Relaxed structures: Fm-3m Co2MnGe(111) on P63/mmc Sc2O2S(0001)

3 cells of Co2MnGe(111) on 4 of Sc2O2S(0001), with [11-2] along [11-20]; the film is strained by +1.6% and +1.6% in the plane and −1.8% along its normal. The learned potential PET-MAD placed the film on the substrate, for up to three pairs of terminations. DFT then relaxed up to 6 Å on each side of the interface, with the rest of the substrate held and the rest of the film rigid, and the same atoms of each slab alone.

The interface (24 Co, 12 Ge, 12 Mn, 24 O, 12 S and 24 Sc atoms), relaxed in r2SCAN+rVV10:
108
Lattice="7.0548 0 0 -3.5274 6.1096 0 0 0 44.8" pbc="T T F"
O -0.003 2.038 6.947
O 3.525 2.038 6.947
O -1.766 5.092 6.947
O 1.761 5.092 6.947
Sc 1.759 1.018 7.523
Sc 5.287 1.018 7.523
Sc -0.004 4.072 7.523
Sc 3.523 4.072 7.523
S 1.76 3.054 9.307
S 5.287 3.054 9.307
S -0.004 6.109 9.307
S 3.523 6.109 9.307
Sc 1.76 1.016 11.095
Sc 5.288 1.016 11.095
Sc -0.003 4.071 11.095
Sc 3.524 4.071 11.095
O -0.004 2.036 11.61
O 3.523 2.036 11.61
O -1.768 5.091 11.61
O 1.76 5.091 11.61
O 1.764 1.018 13.241
O 5.291 1.018 13.241
O 0 4.073 13.241
O 3.527 4.073 13.241
Sc 0 2.036 13.764
Sc 3.527 2.036 13.764
Sc -1.764 5.091 13.764
Sc 1.764 5.091 13.764
S 0 0 15.557
S 3.527 0 15.557
S -1.764 3.055 15.557
S 1.764 3.055 15.557
Sc 0 2.036 17.35
Sc 3.527 2.036 17.35
Sc -1.764 5.091 17.35
Sc 1.764 5.091 17.35
O 1.764 1.018 17.873
O 5.291 1.018 17.873
O 0 4.073 17.873
O 3.527 4.073 17.873
O -0.006 2.04 19.496
O 3.533 2.04 19.496
O -1.764 5.085 19.496
O 1.764 5.091 19.506
Sc 1.764 1.018 20.022
Sc 5.293 1.02 20.015
Sc -0.003 4.074 20.014
Sc 3.528 4.07 20.015
S 0.039 0.014 21.808
S 3.495 0.028 21.809
S 1.756 3.013 21.809
S 5.29 3.055 21.816
Sc 5.354 0.974 23.532
Sc 3.454 4.043 23.533
Sc 0.007 4.15 23.531
Sc 1.765 1.019 23.79
O 1.761 5.091 23.963
O 3.586 1.956 24.215
O 0.045 2.127 24.212
O -1.865 5.081 24.207
Co 4.071 1.275 25.941
Co 0.398 2.875 25.941
Co -2.67 5.008 25.939
Mn 6.418 0.86 26.691
Mn 2.848 3.182 26.69
Mn -0.407 5.114 26.698
Co 1.774 1.013 27.355
Co -1.749 3.052 27.387
Co 1.779 5.088 27.555
Ge 4.118 1.025 28.316
Ge 0.599 3.036 28.316
Ge -2.911 5.091 28.317
Co -0.579 1.012 29.132
Co 2.955 3.055 29.132
Co -0.57 5.083 29.134
Mn 1.777 1.013 29.885
Mn -1.75 3.049 29.91
Mn 1.777 5.086 29.95
Co 4.125 1.015 30.73
Co 0.601 3.045 30.73
Co -2.922 5.087 30.73
Ge -0.576 1.01 31.56
Ge 2.951 3.046 31.56
Ge -0.576 5.082 31.56
Co 1.775 1.01 32.364
Co -1.752 3.046 32.364
Co 1.775 5.082 32.364
Mn 4.127 1.01 33.168
Mn 0.6 3.046 33.168
Mn -2.928 5.082 33.168
Co -0.576 1.01 33.972
Co 2.951 3.046 33.972
Co -0.576 5.082 33.972
Ge 1.775 1.01 34.775
Ge -1.752 3.046 34.775
Ge 1.775 5.082 34.775
Co 4.127 1.01 35.579
Co 0.6 3.046 35.579
Co -2.928 5.082 35.579
Mn -0.576 1.01 36.383
Mn 2.951 3.046 36.383
Mn -0.576 5.082 36.383
Co 1.775 1.01 37.187
Co -1.752 3.046 37.187
Co 1.775 5.082 37.187
Ge 4.127 1.01 37.991
Ge 0.6 3.046 37.991
Ge -2.928 5.082 37.991

The strained slab of Fm-3m Co2MnGe(111) alone (24 Co, 12 Ge and 12 Mn atoms), relaxed in r2SCAN+rVV10:
48
Lattice="7.0548 0 0 -3.5274 6.1096 0 0 0 25.6" pbc="T T F"
Co 4.128 1.015 6.796
Co 0.601 3.052 6.796
Co -2.927 5.088 6.796
Mn -0.575 1.015 7.576
Mn 2.952 3.052 7.576
Mn -0.575 5.088 7.576
Co 1.776 1.015 8.268
Co -1.751 3.052 8.268
Co 1.776 5.088 8.268
Ge 4.128 1.016 9.153
Ge 0.601 3.052 9.153
Ge -2.927 5.089 9.153
Co -0.575 1.016 9.99
Co 2.952 3.053 9.99
Co -0.575 5.089 9.99
Mn 1.776 1.016 10.744
Mn -1.751 3.053 10.744
Mn 1.776 5.089 10.744
Co 4.128 1.015 11.575
Co 0.6 3.052 11.575
Co -2.927 5.088 11.575
Ge -0.576 1.014 12.398
Ge 2.951 3.051 12.398
Ge -0.576 5.087 12.398
Co 1.775 1.014 13.202
Co -1.752 3.051 13.202
Co 1.775 5.087 13.202
Mn 4.127 1.014 14.006
Mn 0.6 3.051 14.006
Mn -2.928 5.087 14.006
Co -0.576 1.014 14.81
Co 2.951 3.051 14.81
Co -0.576 5.087 14.81
Ge 1.775 1.014 15.613
Ge -1.752 3.051 15.613
Ge 1.775 5.087 15.613
Co 4.127 1.014 16.417
Co 0.6 3.051 16.417
Co -2.928 5.087 16.417
Mn -0.576 1.014 17.221
Mn 2.951 3.051 17.221
Mn -0.576 5.087 17.221
Co 1.775 1.014 18.025
Co -1.752 3.051 18.025
Co 1.775 5.087 18.025
Ge 4.127 1.014 18.829
Ge 0.6 3.051 18.829
Ge -2.928 5.087 18.829

The interface (24 Co, 12 Ge, 12 Mn, 24 O, 12 S and 24 Sc atoms), relaxed in r2SCAN+rVV10:
108
Lattice="7.0548 0 0 -3.5274 6.1096 0 0 0 44.8" pbc="T T F"
O -0.003 2.038 6.617
O 3.525 2.038 6.617
O -1.766 5.092 6.617
O 1.761 5.092 6.617
Sc 1.759 1.018 7.194
Sc 5.287 1.018 7.194
Sc -0.004 4.072 7.194
Sc 3.523 4.072 7.194
S 1.76 3.054 8.977
S 5.287 3.054 8.977
S -0.004 6.109 8.977
S 3.523 6.109 8.977
Sc 1.76 1.016 10.765
Sc 5.288 1.016 10.765
Sc -0.003 4.071 10.765
Sc 3.524 4.071 10.765
O -0.004 2.036 11.281
O 3.523 2.036 11.281
O -1.768 5.091 11.281
O 1.76 5.091 11.281
O 1.764 1.018 12.912
O 5.291 1.018 12.912
O 0 4.073 12.912
O 3.527 4.073 12.912
Sc 0 2.036 13.435
Sc 3.527 2.036 13.435
Sc -1.764 5.091 13.435
Sc 1.764 5.091 13.435
S 0 0 15.228
S 3.527 0 15.228
S -1.764 3.055 15.228
S 1.764 3.055 15.228
Sc 0 2.036 17.02
Sc 3.527 2.036 17.02
Sc -1.764 5.091 17.02
Sc 1.764 5.091 17.02
O 1.764 1.018 17.544
O 5.291 1.018 17.544
O 0 4.073 17.544
O 3.527 4.073 17.544
O 0.005 2.034 19.172
O 3.523 2.034 19.172
O -1.763 5.097 19.172
O 1.764 5.091 19.163
Sc 1.764 1.018 19.692
Sc 5.291 1.015 19.687
Sc 0.004 4.075 19.687
Sc 3.525 4.075 19.687
S -1.763 3.055 21.454
S 1.764 3.077 21.488
S 0.02 6.099 21.489
S 3.509 6.099 21.488
Sc 1.765 1.019 23.262
Sc 5.281 1.068 23.269
Sc -0.036 4.038 23.268
Sc 3.578 4.058 23.268
O -0.027 2.035 23.736
O 3.542 2.063 23.737
O -1.747 5.067 23.737
O 1.766 5.09 23.984
Ge 1.775 5.095 26.067
Ge -1.75 3.053 26.238
Ge 1.773 1.023 26.256
Co 4.147 1.005 26.85
Co 4.103 5.08 26.847
Co 0.601 3.084 26.854
Mn 6.47 1.004 27.602
Mn 2.943 3.07 27.602
Mn -0.562 5.093 27.603
Co 1.773 5.089 28.535
Co 1.774 1.018 28.565
Co -1.752 3.054 28.563
Ge 4.128 1.014 29.321
Ge 0.597 3.056 29.322
Ge -2.933 5.087 29.32
Co -0.575 1.016 30.126
Co 2.948 3.047 30.126
Co -0.583 5.091 30.126
Mn 1.771 5.087 30.943
Mn 1.772 1.014 30.958
Mn -1.756 3.05 30.958
Co 4.122 1.013 31.766
Co 0.595 3.05 31.766
Co -2.932 5.086 31.766
Ge -0.581 1.013 32.57
Ge 2.947 3.05 32.57
Ge -0.581 5.086 32.57
Co 1.771 1.013 33.374
Co -1.756 3.05 33.374
Co 1.771 5.086 33.374
Mn 4.122 1.013 34.178
Mn 0.595 3.05 34.178
Mn -2.932 5.086 34.178
Co -0.581 1.013 34.982
Co 2.947 3.05 34.982
Co -0.581 5.086 34.982
Ge 1.771 1.013 35.786
Ge -1.756 3.05 35.786
Ge 1.771 5.086 35.786
Co 4.122 1.013 36.589
Co 0.595 3.05 36.589
Co -2.932 5.086 36.589
Mn -0.581 1.013 37.393
Mn 2.947 3.05 37.393
Mn -0.581 5.086 37.393
Co 1.771 1.013 38.197
Co -1.756 3.05 38.197
Co 1.771 5.086 38.197

The strained slab of Fm-3m Co2MnGe(111) alone (24 Co, 12 Ge and 12 Mn atoms), relaxed in r2SCAN+rVV10:
48
Lattice="7.0548 0 0 -3.5274 6.1096 0 0 0 25.6" pbc="T T F"
Ge 1.783 1.028 6.821
Ge -1.744 3.065 6.821
Ge 1.783 5.102 6.821
Co 4.135 1.028 7.514
Co 0.607 3.065 7.514
Co -2.92 5.101 7.514
Mn -0.569 1.028 8.233
Mn 2.959 3.064 8.233
Mn -0.569 5.101 8.233
Co 1.781 1.025 9.185
Co -1.746 3.061 9.185
Co 1.781 5.098 9.185
Ge 4.131 1.023 9.949
Ge 0.604 3.06 9.949
Ge -2.923 5.096 9.949
Co -0.572 1.023 10.757
Co 2.955 3.059 10.757
Co -0.572 5.096 10.757
Mn 1.778 1.02 11.588
Mn -1.749 3.057 11.588
Mn 1.778 5.093 11.588
Co 4.128 1.018 12.398
Co 0.601 3.054 12.398
Co -2.926 5.091 12.398
Ge -0.575 1.018 13.202
Ge 2.952 3.054 13.202
Ge -0.575 5.091 13.202
Co 1.777 1.018 14.006
Co -1.751 3.054 14.006
Co 1.777 5.091 14.006
Mn 4.128 1.018 14.81
Mn 0.601 3.054 14.81
Mn -2.926 5.091 14.81
Co -0.575 1.018 15.613
Co 2.952 3.054 15.613
Co -0.575 5.091 15.613
Ge 1.777 1.018 16.417
Ge -1.751 3.054 16.417
Ge 1.777 5.091 16.417
Co 4.128 1.018 17.221
Co 0.601 3.054 17.221
Co -2.926 5.091 17.221
Mn -0.575 1.018 18.025
Mn 2.952 3.054 18.025
Mn -0.575 5.091 18.025
Co 1.777 1.018 18.829
Co -1.751 3.054 18.829
Co 1.777 5.091 18.829
